Relaxed structures from a DFT study of these cases:
- interstitial P in Ta (Im-3m)
- P on Ta's site in Ta (Im-3m)

They can include metastable forms and reference structures, such as a clean host or a free molecule. Learned potentials proposed many of the starting structures, and made any amorphous part.

A periodic cell (1 P and 216 Ta atoms), relaxed in r2SCAN:
217
Lattice="-9.9163 9.9163 9.9163 9.9163 -9.9163 9.9163 9.9163 9.9163 -9.9163" pbc="T T T"
Ta 11.569 8.208 -8.208
Ta 9.902 6.589 -6.589
Ta 13.236 6.589 -6.589
Ta 9.885 9.916 -6.61
Ta 8.268 4.959 -4.959
Ta 11.569 4.956 -4.956
Ta 14.87 4.959 -4.959
Ta 4.947 8.268 -4.94
Ta 8.257 8.271 -4.949
Ta 4.947 11.564 -4.94
Ta 8.257 11.562 -4.949
Ta 6.638 3.327 -3.327
Ta 9.923 3.311 -3.311
Ta 13.215 3.311 -3.311
Ta 16.5 3.327 -3.327
Ta 3.3 6.607 -3.296
Ta 6.611 6.617 -3.3
Ta 9.922 6.621 -3.309
Ta 3.3 9.916 -3.289
Ta 6.606 9.916 -3.293
Ta 3.3 13.225 -3.296
Ta 6.611 13.216 -3.3
Ta 5.079 1.727 -1.727
Ta 8.309 1.672 -1.672
Ta 11.569 1.659 -1.659
Ta 14.829 1.672 -1.672
Ta 18.059 1.727 -1.727
Ta 11.569 4.976 -1.654
Ta 8.267 8.27 -1.657
Ta 8.267 11.562 -1.657
Ta 1.653 4.944 -1.65
Ta 4.965 4.967 -1.645
Ta 8.275 4.977 -1.648
Ta 1.653 8.257 -1.642
Ta 4.954 8.26 -1.646
Ta 1.653 11.576 -1.642
Ta 4.954 11.573 -1.646
Ta 1.653 14.889 -1.65
P 1.653 0 0
Ta 3.918 0 0
Ta 6.747 0 0
Ta 9.93 0 0
Ta 13.208 0 0
Ta 16.391 0 0
Ta 19.22 0 0
Ta 3.337 3.307 0
Ta 6.663 3.337 0
Ta 9.934 3.327 0
Ta 13.204 3.327 0
Ta 16.475 3.337 0
Ta 0.003 6.603 0
Ta 3.303 6.603 0
Ta 6.616 6.623 0
Ta 9.922 6.628 0
Ta -0.001 9.916 0
Ta 3.306 9.916 0
Ta 6.611 9.916 0
Ta 0.003 13.229 0
Ta 3.303 13.229 0
Ta 6.616 13.21 0
Ta 1.653 4.944 1.65
Ta 4.965 4.967 1.645
Ta 8.275 4.977 1.648
Ta 1.653 8.257 1.642
Ta 4.954 8.26 1.646
Ta 1.653 11.576 1.642
Ta 4.954 11.573 1.646
Ta 1.653 14.889 1.65
Ta 5.079 -1.727 1.727
Ta 8.309 -1.672 1.672
Ta 11.569 -1.659 1.659
Ta 14.829 -1.672 1.672
Ta 18.059 -1.727 1.727
Ta 1.653 1.709 1.709
Ta 5.079 1.727 1.727
Ta 8.309 1.672 1.672
Ta 11.569 1.659 1.659
Ta 14.829 1.672 1.672
Ta 18.059 1.727 1.727
Ta 11.569 4.976 1.654
Ta 8.267 8.27 1.657
Ta 8.267 11.562 1.657
Ta 6.638 -3.327 3.327
Ta 9.923 -3.311 3.311
Ta 13.215 -3.311 3.311
Ta 16.5 -3.327 3.327
Ta 3.337 0 3.307
Ta 6.663 0 3.337
Ta 9.934 0 3.327
Ta 13.204 0 3.327
Ta 16.475 0 3.337
Ta -0.015 3.328 3.328
Ta 3.32 3.328 3.328
Ta 6.638 3.327 3.327
Ta 9.923 3.311 3.311
Ta 13.215 3.311 3.311
Ta 16.5 3.327 3.327
Ta 0.005 6.607 3.296
Ta 3.3 6.607 3.296
Ta 6.611 6.617 3.3
Ta 9.922 6.621 3.309
Ta 0.006 9.916 3.289
Ta 3.3 9.916 3.289
Ta 6.606 9.916 3.293
Ta 0.005 13.225 3.296
Ta 3.3 13.225 3.296
Ta 6.611 13.216 3.3
Ta 1.653 -1.65 4.944
Ta 1.653 1.65 4.944
Ta -4.951 8.271 4.949
Ta -1.641 8.268 4.94
Ta 1.653 8.262 4.941
Ta 4.947 8.268 4.94
Ta 8.257 8.271 4.949
Ta -4.951 11.562 4.949
Ta -1.641 11.564 4.94
Ta 1.653 11.57 4.941
Ta 4.947 11.564 4.94
Ta 8.257 11.562 4.949
Ta 8.268 -4.959 4.959
Ta 11.569 -4.956 4.956
Ta 14.87 -4.959 4.959
Ta 11.569 -1.654 4.976
Ta 4.965 -1.645 4.967
Ta 8.275 -1.648 4.977
Ta 4.965 1.645 4.967
Ta 8.275 1.648 4.977
Ta 11.569 1.654 4.976
Ta -1.648 4.958 4.958
Ta 1.653 4.961 4.961
Ta 4.954 4.958 4.958
Ta 8.268 4.959 4.959
Ta 11.569 4.956 4.956
Ta 14.87 4.959 4.959
Ta 9.902 -6.589 6.589
Ta 13.236 -6.589 6.589
Ta 3.3 -3.296 6.607
Ta 6.611 -3.3 6.617
Ta 9.922 -3.309 6.621
Ta 0.003 0 6.603
Ta 3.303 0 6.603
Ta 6.616 0 6.623
Ta 9.922 0 6.628
Ta 0.005 3.296 6.607
Ta 3.3 3.296 6.607
Ta 6.611 3.3 6.617
Ta 9.922 3.309 6.621
Ta -3.278 6.59 6.59
Ta 0.007 6.605 6.605
Ta 3.298 6.605 6.605
Ta 6.584 6.59 6.59
Ta 9.902 6.589 6.589
Ta 13.236 6.589 6.589
Ta -6.58 9.916 6.61
Ta -3.253 9.916 6.579
Ta 0.017 9.916 6.59
Ta 3.288 9.916 6.59
Ta 6.559 9.916 6.579
Ta 9.885 9.916 6.61
Ta 11.569 -8.208 8.208
Ta -4.837 8.189 8.189
Ta -1.607 8.244 8.244
Ta 4.913 8.244 8.244
Ta 8.143 8.189 8.189
Ta 11.569 8.208 8.208
Ta 4.947 -4.94 8.268
Ta 8.257 -4.949 8.271
Ta 8.267 -1.657 8.27
Ta 1.653 -1.642 8.257
Ta 4.954 -1.646 8.26
Ta 1.653 1.642 8.257
Ta 4.954 1.646 8.26
Ta 8.267 1.657 8.27
Ta -4.951 4.949 8.271
Ta -1.641 4.94 8.268
Ta 1.653 4.941 8.262
Ta 4.947 4.94 8.268
Ta 8.257 4.949 8.271
Ta 1.653 8.258 8.258
Ta 9.885 -6.61 9.916
Ta 3.3 -3.289 9.916
Ta 6.606 -3.293 9.916
Ta -0.001 0 9.916
Ta 3.306 0 9.916
Ta 6.611 0 9.916
Ta 0.006 3.289 9.916
Ta 3.3 3.289 9.916
Ta 6.606 3.293 9.916
Ta -6.58 6.61 9.916
Ta -3.253 6.579 9.916
Ta 0.017 6.59 9.916
Ta 3.288 6.59 9.916
Ta 6.559 6.579 9.916
Ta 9.885 6.61 9.916
Ta 4.947 -4.94 11.564
Ta 8.257 -4.949 11.562
Ta 8.267 -1.657 11.562
Ta 1.653 -1.642 11.576
Ta 4.954 -1.646 11.573
Ta 1.653 1.642 11.576
Ta 4.954 1.646 11.573
Ta 8.267 1.657 11.562
Ta -4.951 4.949 11.562
Ta -1.641 4.94 11.564
Ta 1.653 4.941 11.57
Ta 4.947 4.94 11.564
Ta 8.257 4.949 11.562
Ta 3.3 -3.296 13.225
Ta 6.611 -3.3 13.216
Ta 0.003 0 13.229
Ta 3.303 0 13.229
Ta 6.616 0 13.21
Ta 0.005 3.296 13.225
Ta 3.3 3.296 13.225
Ta 6.611 3.3 13.216
Ta 1.653 -1.65 14.889
Ta 1.653 1.65 14.889

A periodic cell (1 P and 215 Ta atoms), relaxed in r2SCAN:
216
Lattice="-9.9163 9.9163 9.9163 9.9163 -9.9163 9.9163 9.9163 9.9163 -9.9163" pbc="T T T"
Ta 8.285 8.285 -8.285
Ta 6.613 6.613 -6.613
Ta 9.916 6.624 -6.624
Ta 6.624 9.916 -6.624
Ta 4.958 4.958 -4.958
Ta 8.266 4.963 -4.963
Ta 11.567 4.963 -4.963
Ta 4.963 8.266 -4.963
Ta 8.267 8.267 -4.968
Ta 4.963 11.567 -4.963
Ta 3.304 3.304 -3.304
Ta 6.606 3.302 -3.302
Ta 9.916 3.307 -3.307
Ta 13.227 3.302 -3.302
Ta 3.302 6.606 -3.302
Ta 6.614 6.614 -3.311
Ta 9.916 6.614 -3.309
Ta 3.307 9.916 -3.307
Ta 6.614 9.916 -3.309
Ta 3.302 13.227 -3.302
Ta 8.265 1.654 -1.654
Ta 11.567 1.654 -1.654
Ta 4.953 4.953 -1.651
Ta 8.262 4.958 -1.654
Ta 11.571 4.958 -1.654
Ta 1.654 8.265 -1.654
Ta 4.958 8.262 -1.654
Ta 8.262 8.262 -1.651
Ta 1.654 11.567 -1.654
Ta 4.958 11.571 -1.654
Ta 1.631 1.631 -1.631
Ta 4.949 1.65 -1.65
Ta 14.884 1.65 -1.65
Ta 1.65 4.949 -1.65
Ta 1.65 14.884 -1.65
P 0 0 0
Ta 3.318 0 0
Ta 6.624 0 0
Ta 9.916 0 0
Ta 13.209 0 0
Ta 16.514 0 0
Ta 0 3.318 0
Ta 3.292 3.292 0
Ta 6.607 3.302 0
Ta 9.916 3.308 0
Ta 13.226 3.302 0
Ta 0 6.624 0
Ta 3.302 6.607 0
Ta 6.609 6.609 0
Ta 9.916 6.608 0
Ta 0 9.916 0
Ta 3.308 9.916 0
Ta 6.608 9.916 0
Ta 0 13.209 0
Ta 3.302 13.226 0
Ta 0 16.514 0
Ta 1.631 -1.631 1.631
Ta 4.949 -1.65 1.65
Ta 14.884 -1.65 1.65
Ta -1.631 1.631 1.631
Ta 1.631 1.631 1.631
Ta 4.949 1.65 1.65
Ta 14.884 1.65 1.65
Ta -1.65 4.949 1.65
Ta 1.65 4.949 1.65
Ta -1.65 14.884 1.65
Ta 1.65 14.884 1.65
Ta 8.265 -1.654 1.654
Ta 11.567 -1.654 1.654
Ta 8.265 1.654 1.654
Ta 11.567 1.654 1.654
Ta 4.953 4.953 1.651
Ta 8.262 4.958 1.654
Ta 11.571 4.958 1.654
Ta -1.654 8.265 1.654
Ta 1.654 8.265 1.654
Ta 4.958 8.262 1.654
Ta 8.262 8.262 1.651
Ta -1.654 11.567 1.654
Ta 1.654 11.567 1.654
Ta 4.958 11.571 1.654
Ta 3.304 -3.304 3.304
Ta 6.606 -3.302 3.302
Ta 9.916 -3.307 3.307
Ta 13.227 -3.302 3.302
Ta 0 0 3.318
Ta 3.292 0 3.292
Ta 6.607 0 3.302
Ta 9.916 0 3.308
Ta 13.226 0 3.302
Ta -3.304 3.304 3.304
Ta 0 3.292 3.292
Ta 3.304 3.304 3.304
Ta 6.606 3.302 3.302
Ta 9.916 3.307 3.307
Ta 13.227 3.302 3.302
Ta -3.302 6.606 3.302
Ta 0 6.607 3.302
Ta 3.302 6.606 3.302
Ta 6.614 6.614 3.311
Ta 9.916 6.614 3.309
Ta -3.307 9.916 3.307
Ta 0 9.916 3.308
Ta 3.307 9.916 3.307
Ta 6.614 9.916 3.309
Ta -3.302 13.227 3.302
Ta 0 13.226 3.302
Ta 3.302 13.227 3.302
Ta 1.65 -1.65 4.949
Ta -1.65 1.65 4.949
Ta 1.65 1.65 4.949
Ta 4.958 -4.958 4.958
Ta 8.266 -4.963 4.963
Ta 11.567 -4.963 4.963
Ta 4.953 -1.651 4.953
Ta 8.262 -1.654 4.958
Ta 11.571 -1.654 4.958
Ta 4.953 1.651 4.953
Ta 8.262 1.654 4.958
Ta 11.571 1.654 4.958
Ta -4.958 4.958 4.958
Ta -1.651 4.953 4.953
Ta 1.651 4.953 4.953
Ta 4.958 4.958 4.958
Ta 8.266 4.963 4.963
Ta 11.567 4.963 4.963
Ta -4.963 8.266 4.963
Ta -1.654 8.262 4.958
Ta 1.654 8.262 4.958
Ta 4.963 8.266 4.963
Ta 8.267 8.267 4.968
Ta -4.963 11.567 4.963
Ta -1.654 11.571 4.958
Ta 1.654 11.571 4.958
Ta 4.963 11.567 4.963
Ta 6.613 -6.613 6.613
Ta 9.916 -6.624 6.624
Ta 3.302 -3.302 6.606
Ta 6.614 -3.311 6.614
Ta 9.916 -3.309 6.614
Ta 0 0 6.624
Ta 3.302 0 6.607
Ta 6.609 0 6.609
Ta 9.916 0 6.608
Ta -3.302 3.302 6.606
Ta 0 3.302 6.607
Ta 3.302 3.302 6.606
Ta 6.614 3.311 6.614
Ta 9.916 3.309 6.614
Ta -6.613 6.613 6.613
Ta -3.311 6.614 6.614
Ta 0 6.609 6.609
Ta 3.311 6.614 6.614
Ta 6.613 6.613 6.613
Ta 9.916 6.624 6.624
Ta -6.624 9.916 6.624
Ta -3.309 9.916 6.614
Ta 0 9.916 6.608
Ta 3.309 9.916 6.614
Ta 6.624 9.916 6.624
Ta 8.285 -8.285 8.285
Ta 4.963 -4.963 8.266
Ta 8.267 -4.968 8.267
Ta 1.654 -1.654 8.265
Ta 4.958 -1.654 8.262
Ta 8.262 -1.651 8.262
Ta -1.654 1.654 8.265
Ta 1.654 1.654 8.265
Ta 4.958 1.654 8.262
Ta 8.262 1.651 8.262
Ta -4.963 4.963 8.266
Ta -1.654 4.958 8.262
Ta 1.654 4.958 8.262
Ta 4.963 4.963 8.266
Ta 8.267 4.968 8.267
Ta -8.285 8.285 8.285
Ta -4.968 8.267 8.267
Ta -1.651 8.262 8.262
Ta 1.651 8.262 8.262
Ta 4.968 8.267 8.267
Ta 8.285 8.285 8.285
Ta 6.624 -6.624 9.916
Ta 3.307 -3.307 9.916
Ta 6.614 -3.309 9.916
Ta 0 0 9.916
Ta 3.308 0 9.916
Ta 6.608 0 9.916
Ta -3.307 3.307 9.916
Ta 0 3.308 9.916
Ta 3.307 3.307 9.916
Ta 6.614 3.309 9.916
Ta -6.624 6.624 9.916
Ta -3.309 6.614 9.916
Ta 0 6.608 9.916
Ta 3.309 6.614 9.916
Ta 6.624 6.624 9.916
Ta 4.963 -4.963 11.567
Ta 1.654 -1.654 11.567
Ta 4.958 -1.654 11.571
Ta -1.654 1.654 11.567
Ta 1.654 1.654 11.567
Ta 4.958 1.654 11.571
Ta -4.963 4.963 11.567
Ta -1.654 4.958 11.571
Ta 1.654 4.958 11.571
Ta 4.963 4.963 11.567
Ta 3.302 -3.302 13.227
Ta 0 0 13.209
Ta 3.302 0 13.226
Ta -3.302 3.302 13.227
Ta 0 3.302 13.226
Ta 3.302 3.302 13.227
Ta 1.65 -1.65 14.884
Ta -1.65 1.65 14.884
Ta 1.65 1.65 14.884
Ta 0 0 16.514
